Relaxed surfaces of PbZrO3 (Amm2)

Miller indices refer to the conventional cell with roughly a = 4.2 Å, b = 6.0 Å, c = 6.1 Å. A slab's termination, or an adsorbate's site, needn't be the most stable one. Unless it was free, the lattice is the bulk crystal's, which may come from another functional.

A (100) slab (12 O, 4 Pb and 4 Zr atoms), relaxed in r2SCAN with the first 10 atoms held:
20
Lattice="4.2139 0 0 -0.0921 4.2129 0 0 0 29.4693" pbc="T T F"
O 2.552 1.626 11.634
Pb -0.079 4.2 11.634
O 0.325 1.613 13.701
Zr 2.329 1.844 13.701
O 2.517 3.852 13.701
O 2.552 1.626 15.768
Pb -0.079 4.2 15.768
O 0.325 1.613 17.835
Zr 2.329 1.844 17.835
O 2.517 3.852 17.835
O 2.558 1.62 7.532
Pb 4.123 0.089 7.638
O 0.322 1.56 9.549
Zr 2.316 1.857 9.521
O 2.569 3.857 9.549
O 2.512 1.665 19.929
Pb -0.024 4.146 20.044
O 0.317 1.686 21.922
Zr 2.346 1.827 21.868
O 2.443 3.859 21.922

A (100) slab (24 O, 8 Pb and 8 Zr atoms), relaxed in r2SCAN with the first 16 atoms held:
40
Lattice="4.2139 0 0 0.1842 8.4258 0 0 0 31.5364" pbc="T T F"
O 3.889 1.613 13.701
Zr 1.885 1.844 13.701
O 1.697 3.852 13.701
O 3.981 5.826 13.701
Zr 1.977 6.057 13.701
O 1.789 8.065 13.701
O 1.662 1.626 15.768
Pb 4.293 4.2 15.768
O 1.754 5.839 15.768
Pb 4.385 8.413 15.768
O 3.889 1.613 17.835
Zr 1.885 1.844 17.835
O 1.697 3.852 17.835
O 3.981 5.826 17.835
Zr 1.977 6.057 17.835
O 1.789 8.065 17.835
O 1.719 1.379 7.556
Pb 4.046 0.112 7.736
O 3.926 6.058 9.304
Zr 1.821 1.926 9.445
O 3.847 1.562 9.544
O 1.677 3.918 9.669
Zr 1.951 5.993 9.664
O 1.718 8.038 9.653
O 1.578 1.737 11.621
O 1.747 5.868 11.627
Pb 0.199 8.388 11.55
Pb 0.179 3.989 11.7
Pb 0.271 8.202 19.837
O 1.655 1.655 19.909
O 1.671 5.95 19.916
Pb 0.107 4.175 19.986
Zr 1.859 1.781 21.873
O 1.626 3.825 21.883
O 1.769 8.131 21.868
O 3.939 5.775 21.993
Zr 1.913 6.139 22.092
O 3.834 1.845 22.232
Pb 4.138 4.325 23.801
O 1.811 5.592 23.98

A (122) slab (36 O, 12 Pb and 12 Zr atoms), relaxed in r2SCAN with the first 22 atoms held:
60
Lattice="8.4278 0 0 0.0921 9.2796 0 0 0 26.2611" pbc="T T F"
O 1.662 8.105 11.254
O 5.876 8.105 11.254
Zr 1.793 0.766 11.998
Zr 6.007 0.766 11.998
O 1.605 5.362 12.085
O 5.819 5.362 12.085
O 3.796 0.661 12.204
O 8.01 0.661 12.204
Pb 4.201 7.361 12.714
Pb 8.415 7.361 12.714
O 1.57 2.509 13.131
O 5.784 2.509 13.131
Zr 1.793 4.45 13.875
Zr 6.007 4.45 13.875
O 1.605 9.045 13.962
O 5.819 9.045 13.962
O 3.796 4.345 14.081
O 8.01 4.345 14.081
Pb 4.109 1.765 14.591
Pb 8.323 1.765 14.591
O 1.57 6.193 15.007
O 5.784 6.193 15.007
Pb 8.07 0.204 6.926
O 1.112 1.707 7.16
O 6.692 1.792 7.155
Pb 3.929 8.669 7.372
O 3.855 2.214 8.22
O 2.251 7.675 8.321
O 5.596 7.652 8.31
Zr 1.977 2.666 8.592
Zr 5.735 2.674 8.587
O 1.589 4.561 9.216
O 5.876 4.566 9.251
Zr 1.839 6.601 9.885
Zr 5.994 6.586 9.886
O 1.544 1.787 10.245
O 6.069 1.755 10.234
O 8.069 6.37 10.212
O 3.842 6.258 10.406
Pb 8.334 4.131 10.977
Pb 4.084 4.127 11.194
Zr 5.991 8.124 15.745
O 1.671 3.279 15.794
O 5.823 3.311 15.825
Zr 1.773 8.041 15.766
O 8.018 8.402 15.878
O 3.833 8.208 16.157
Pb 8.225 5.487 16.696
O 1.624 0.469 17.102
O 5.796 0.493 17.227
Pb 4.623 5.494 17.253
Zr 1.702 2.367 17.476
O 6.37 6.961 17.549
Zr 6.114 2.582 17.616
O 1.163 7.051 17.581
O 3.671 2.189 18.032
O 8.148 2.507 17.968
Pb 8.034 8.523 18.265
Pb 3.942 9.186 18.259
O 5.747 4.182 18.599

A (010) slab (15 O, 5 Pb and 5 Zr atoms), relaxed in r2SCAN with the first 13 atoms held:
25
Lattice="4.1341 0 0 0 6.0241 0 0 0 29.5483" pbc="T T F"
Zr 2.067 0.375 11.827
O 0 0.687 11.827
Pb 0 3.03 11.827
O 2.067 2.117 13.207
O 2.067 5.129 13.394
Pb 0 0.018 14.774
Zr 2.067 3.387 14.774
O 0 3.699 14.774
O 2.067 5.129 16.154
O 2.067 2.117 16.341
Zr 2.067 0.375 17.721
O 0 0.687 17.721
Pb 0 3.03 17.721
Pb 0 4.223 6.494
O 2.067 3.37 6.951
O 0 3.766 8.658
Zr 2.067 3.534 9.093
O 2.067 5.022 10.348
O 2.067 2.093 10.398
O 2.067 2.093 19.151
O 2.067 5.022 19.2
Zr 2.067 3.534 20.455
O 0 3.766 20.89
O 2.067 3.37 22.597
Pb 0 4.223 23.054

A (100) slab (18 O, 6 Pb and 6 Zr atoms), relaxed in r2SCAN with the first 10 atoms held:
30
Lattice="4.2139 0 0 -0.0921 4.2129 0 0 0 37.7375" pbc="T T F"
O 2.552 1.626 15.768
Pb -0.079 4.2 15.768
O 0.325 1.613 17.835
Zr 2.329 1.844 17.835
O 2.517 3.852 17.835
O 2.552 1.626 19.902
Pb -0.079 4.2 19.902
O 0.325 1.613 21.969
Zr 2.329 1.844 21.969
O 2.517 3.852 21.969
O 2.57 1.609 7.533
Pb 4.136 0.076 7.649
Zr 2.324 1.849 9.517
O 0.331 1.552 9.554
O 2.577 3.848 9.554
O 2.563 1.616 11.635
Pb -0.088 4.209 11.673
O 0.326 1.608 13.704
Zr 2.328 1.845 13.695
O 2.521 3.852 13.704
O 2.546 1.632 24.039
Pb -0.076 4.197 24.06
O 0.321 1.63 26.11
Zr 2.329 1.844 26.084
O 2.499 3.856 26.11
O 2.508 1.669 28.189
Pb -0.028 4.15 28.317
Zr 2.342 1.832 30.126
O 0.313 1.69 30.185
O 2.439 3.863 30.185

A (110) slab (21 O, 7 Pb and 7 Zr atoms), relaxed in r2SCAN with the first 13 atoms held:
35
Lattice="6.0241 0 0 0 7.1992 0 0 0 26.9528" pbc="T T F"
O 2.325 0 11.784
Pb 6.006 0 11.784
Zr 5.649 3.6 11.784
O 3.907 2.47 12.577
O 0.895 2.317 12.684
Zr 2.637 1.187 13.476
Pb 2.994 4.787 13.476
O 5.337 4.787 13.476
O 0.895 0.057 14.269
O 3.907 7.104 14.376
O 2.325 2.374 15.169
Pb 6.006 2.374 15.169
Zr 5.649 5.974 15.169
O 0.015 2.281 7.181
Pb 0.093 4.315 7.989
Zr 5.519 1.086 8.608
O 2.19 4.498 8.664
O 3.847 0.055 8.948
O 0.915 7.196 9.367
O 5.339 2.576 9.934
Zr 2.577 6.048 9.97
Pb 2.77 2.797 10.254
O 3.859 4.74 10.991
O 0.931 4.901 11.062
O 0.931 4.672 15.89
O 3.859 4.833 15.962
Pb 2.77 6.776 16.699
Zr 2.577 3.525 16.983
O 5.339 6.997 17.019
O 0.915 2.377 17.586
O 3.847 2.319 18.005
Zr 5.519 1.288 18.345
O 2.19 5.075 18.289
Pb 0.093 5.258 18.964
O 0.015 0.093 19.772

A (012) slab (24 O, 8 Pb and 8 Zr atoms), relaxed in r2SCAN with the first 15 atoms held:
40
Lattice="4.1341 0 0 0 13.2378 0 0 0 25.1682" pbc="T T F"
Zr 2.067 6.79 10.685
O 0 6.931 10.963
O 2.067 2.358 11.523
O 2.067 8.811 11.608
Pb 0 4.003 11.708
Zr 2.067 10.784 12.026
O 0 10.926 12.304
O 2.067 6.353 12.864
O 2.067 12.806 12.949
Pb 0 7.998 13.049
Zr 2.067 1.541 13.367
O 0 1.683 13.645
O 2.067 10.348 14.205
O 2.067 3.563 14.29
Pb 0 11.993 14.39
O 2.067 3.84 7.608
O 2.067 10.096 7.565
Pb 0 4.989 7.943
Zr 2.067 11.889 8.191
O 0 12.234 8.205
Pb 0 8.891 8.622
O 2.067 7.425 8.783
O 2.067 0.821 8.961
Zr 2.067 2.787 9.318
O 0 3.075 9.476
O 2.067 11.573 10.153
Pb 0 0.102 10.296
O 2.067 4.79 10.286
Zr 2.067 5.571 14.786
O 0 5.685 14.935
O 2.067 1.104 15.551
O 2.067 7.589 15.646
Pb 0 2.867 15.732
Zr 2.067 9.577 16.013
O 0 9.504 16.351
O 2.067 5.139 16.817
O 2.067 11.589 16.809
Pb 0 6.508 17.099
Zr 2.067 0.176 17.266
O 0 0.572 17.674

A (133) slab (24 O, 8 Pb and 8 Zr atoms), relaxed in r2SCAN with the first 16 atoms held:
40
Lattice="4.2139 0 0 0.0921 13.0983 0 0 0 25.0987" pbc="T T F"
Pb 0.079 9.18 10.495
Zr 1.885 2.55 10.731
O 3.889 2.476 10.95
O 1.697 11.025 11.489
O 1.662 4.437 11.603
Pb 4.293 13.094 11.824
Zr 1.885 6.465 12.061
O 3.889 6.39 12.28
O 1.605 1.841 12.819
O 1.662 8.352 12.932
Pb 4.201 3.91 13.154
Zr 1.885 10.379 13.39
O 3.889 10.305 13.61
O 1.605 5.756 14.148
O 1.662 12.266 14.262
Pb 4.201 7.825 14.484
O 1.838 5.901 7.54
O 1.905 12.781 7.685
Pb 0.183 1.05 8.073
Zr 2.024 7.712 8.297
O 4.027 7.904 8.301
Pb 0.24 4.87 8.581
O 1.548 2.993 8.793
O 1.809 9.73 8.976
Zr 2.006 11.723 9.341
O 4.019 11.863 9.628
O 1.787 7.198 10.211
O 1.656 0.526 10.366
Zr 1.786 1.187 14.713
O 3.786 1.266 14.967
O 1.671 9.665 15.58
O 1.636 3.044 15.807
Pb 4.294 11.823 15.935
Zr 1.817 5.128 15.982
O 3.822 4.918 16.247
O 1.382 0.42 16.715
O 1.71 6.994 16.881
Pb 4.129 2.181 17.073
Zr 1.791 8.845 17.324
O 3.863 9.165 17.733

A (133) slab (24 O, 8 Pb and 8 Zr atoms), relaxed in r2SCAN with the first 16 atoms held:
40
Lattice="4.2139 0 0 0.0921 13.0983 0 0 0 25.8594" pbc="T T F"
O 3.889 10.305 10.837
O 1.605 5.756 11.376
O 1.662 12.266 11.489
Pb 4.201 7.825 11.711
Zr 1.793 1.195 11.947
O 3.796 1.121 12.167
O 1.605 9.67 12.705
O 1.57 3.082 12.819
Pb 4.201 11.739 13.041
Zr 1.793 5.11 13.277
O 3.796 5.035 13.496
O 1.513 0.486 14.035
O 1.57 6.997 14.148
Pb 4.109 2.555 14.37
Zr 1.793 9.024 14.607
O 3.796 8.95 14.826
O 1.669 0.621 7.182
Pb 0.386 12.054 7.39
Zr 1.786 2.301 8.131
O 3.849 2.634 8.092
O 1.801 11.093 8.66
O 1.704 4.456 8.762
O 3.859 6.398 9.385
Zr 1.827 6.362 9.492
O 1.7 1.932 10.055
Pb 3.961 3.821 10.083
O 1.682 8.302 10.183
Zr 1.859 10.424 10.5
O 1.607 4.322 15.437
O 1.529 10.934 15.475
Pb 4.107 6.765 15.795
Zr 1.804 12.898 15.917
O 3.81 13.087 16.201
O 1.48 8.317 16.667
O 1.525 1.743 17.01
Zr 1.663 3.663 17.219
Pb 0.27 10.116 17.231
O 3.733 3.889 17.679
O 1.531 12.204 17.963
Pb 4.012 0.527 18.364

A (031) slab (36 O, 12 Pb and 12 Zr atoms), relaxed in r2SCAN with the first 22 atoms held:
60
Lattice="8.2682 0 0 0 9.5046 0 0 0 26.2068" pbc="T T F"
Pb 0 1.967 11.236
Pb 4.134 1.967 11.236
O 2.067 7.254 11.508
O 6.201 7.254 11.508
O 2.067 0.671 12.265
O 6.201 0.671 12.265
Zr 2.067 5.17 12.28
Zr 6.201 5.17 12.28
O 0 5.467 12.377
O 4.134 5.467 12.377
Pb 0 7.694 13.103
Pb 4.134 7.694 13.103
O 2.067 3.477 13.376
O 6.201 3.477 13.376
Zr 2.067 1.393 14.148
Zr 6.201 1.393 14.148
O 2.067 6.398 14.132
O 6.201 6.398 14.132
O 0 1.689 14.245
O 4.134 1.689 14.245
Pb 0 3.917 14.971
Pb 4.134 3.917 14.971
Pb 4.134 6.231 7.294
O 2.515 4.872 7.585
O 5.754 4.872 7.585
Pb 0 0.433 7.925
O 0 3.295 8.388
O 1.459 8.098 8.636
O 6.809 8.098 8.636
Zr 2.08 3.361 8.774
Zr 6.188 3.361 8.774
Pb 0 6.416 8.906
O 4.134 2.787 8.982
O 1.624 1.314 9.439
O 6.644 1.314 9.439
Zr 2.05 8.919 10.376
Zr 6.218 8.919 10.376
O 4.134 9.252 10.461
O 1.982 4.166 10.553
O 6.286 4.166 10.553
O 0 9.074 10.936
O 2.353 9.169 15.241
O 5.915 9.169 15.241
Zr 2.041 7.196 15.975
Zr 6.227 7.196 15.975
O 2.111 2.566 16.12
O 6.158 2.566 16.12
O 0 7.569 16.248
O 4.134 7.2 16.27
Pb 4.134 0.281 16.675
O 2.079 5.349 17.041
O 6.189 5.349 17.041
Zr 2.058 3.581 17.758
Zr 6.211 3.581 17.758
O 2.245 8.156 17.957
O 6.023 8.156 17.957
Pb 0 8.998 17.958
O 0 3.348 18.234
O 4.134 3.416 18.273
Pb 4.134 6.914 18.543

A (122) slab (36 O, 12 Pb and 12 Zr atoms), relaxed in r2SCAN with the first 22 atoms held:
60
Lattice="8.4278 0 0 0.0921 9.2796 0 0 0 26.2611" pbc="T T F"
Pb 4.201 7.361 11.254
Pb 8.415 7.361 11.254
O 1.57 2.509 11.67
O 5.784 2.509 11.67
Zr 1.793 4.45 12.414
Zr 6.007 4.45 12.414
O 1.605 9.045 12.502
O 5.819 9.045 12.502
O 3.796 4.345 12.621
O 8.01 4.345 12.621
Pb 4.109 1.765 13.131
Pb 8.323 1.765 13.131
O 1.57 6.193 13.547
O 5.784 6.193 13.547
Zr 1.793 8.133 14.291
Zr 6.007 8.133 14.291
O 1.513 3.449 14.379
O 5.727 3.449 14.379
O 3.796 8.028 14.498
O 8.01 8.028 14.498
Pb 4.109 5.449 15.007
Pb 8.323 5.449 15.007
Pb 4.751 3.022 7.849
O 6.273 4.5 7.823
O 1.451 4.648 7.79
Pb 8.129 0.037 8.215
O 3.969 6.281 8.642
O 6.21 1.608 8.68
O 1.256 1.6 8.784
Zr 1.972 6.197 8.817
O 8.075 6.722 8.822
Zr 6.072 6.217 8.867
Pb 0.045 3.574 9.079
O 1.772 8.139 9.713
O 5.783 8.131 9.756
Zr 1.827 0.768 10.539
Zr 5.9 0.774 10.526
O 7.964 0.395 10.563
O 1.683 5.406 10.614
O 3.81 0.751 10.682
O 5.923 5.509 10.686
O 1.527 0.632 15.339
O 5.553 0.653 15.293
Zr 5.918 2.504 16.213
Zr 1.675 2.602 16.194
O 7.943 2.246 16.334
O 3.7 2.837 16.325
O 5.827 7.138 16.312
O 1.608 7.155 16.318
Pb 4.023 9.098 16.891
Pb 0.038 0.122 17.118
O 1.511 4.384 17.278
O 5.898 4.352 17.288
O 1.963 1.366 17.913
O 5.315 1.442 17.94
Zr 5.947 6.13 17.95
Zr 1.658 6.152 17.96
O 3.758 6.322 18.397
O 7.988 6.407 18.429
Pb 3.696 2.759 18.661
